Relaxed crystal structures

BaThN2 (R-3m), relaxed in r2SCAN+rVV10:
{"group": "R-3m", "cell": {"a": 3.763, "c": 19.291}, "sites": [["Ba", "3a", 0, 0, 0], ["Th", "3b", 0, 0, 0.5], ["N", "6c", 0, 0, 0.2318]]}

Sr5Mo2N7 (P-1), relaxed in r2SCAN+rVV10:
{"group": "P-1", "cell": {"a": 6.421, "b": 9.201, "c": 9.277, "alpha": 64.82, "beta": 82.96, "gamma": 89.71}, "sites": [["Sr", "2i", 0.0974, 0.2093, 0.4231], ["Sr", "2i", 0.2051, 0.4145, 0.6487], ["Sr", "2i", 0.2348, 0.0087, 0.0655], ["Sr", "2i", 0.3505, 0.5884, 0.1728], ["Sr", "2i", 0.3917, 0.8433, 0.7384], ["Mo", "2i", 0.0799, 0.3573, 0.0245], ["Mo", "2i", 0.3822, 0.7847, 0.4121], ["N", "2i", 0.0419, 0.5558, 0.8219], ["N", "2i", 0.0871, 0.807, 0.9698], ["N", "2i", 0.151, 0.6719, 0.3972], ["N", "2i", 0.27, 0.9504, 0.4562], ["N", "2i", 0.3483, 0.3005, 0.0592], ["N", "2i", 0.4455, 0.1367, 0.7851], ["N", "2i", 0.4671, 0.3468, 0.423]]}

SrAlSiN3 (Pmn21), relaxed in r2SCAN+rVV10:
{"group": "Pmn2_1", "cell": {"a": 9.802, "b": 5.77, "c": 5.145}, "sites": [["Sr", "2a", 0, 0.931, -0.0114], ["Sr", "2a", 0, 0.5652, 0.5], ["Al", "4b", 0.1786, 0.4017, 0.9808], ["Si", "4b", 0.1761, 0.1006, 0.4786], ["N", "2a", 0, 0.4659, 0.0152], ["N", "2a", 0, 0.0402, 0.4807], ["N", "4b", 0.2385, 0.1196, 0.1531], ["N", "4b", 0.22, 0.3574, 0.6267]]}
